Relaxed surfaces of Ba3In2O5Cl2 (I4/mmm)

Miller indices refer to the conventional cell with roughly a = 4.2 Å, c = 24.9 Å. A slab's termination, or an adsorbate's site, needn't be the most stable one. Unless it was free, the lattice is the bulk crystal's, which may come from another functional.

A (001) slab (3 Ba, 2 Cl, 2 In and 5 O atoms), relaxed in r2SCAN:
12
Lattice="4.2549 0 0 0 4.2549 0 0 0 26.0896" pbc="T T F"
Cl 0 0 7.901
Ba 2.127 2.127 9.028
O 2.127 0 10.704
O 0 2.127 10.704
In 0 0 10.973
O 0 0 13.045
Ba 2.127 2.127 13.045
In 0 0 15.116
O 2.127 0 15.385
O 0 2.127 15.385
Ba 2.127 2.127 17.061
Cl 0 0 18.189
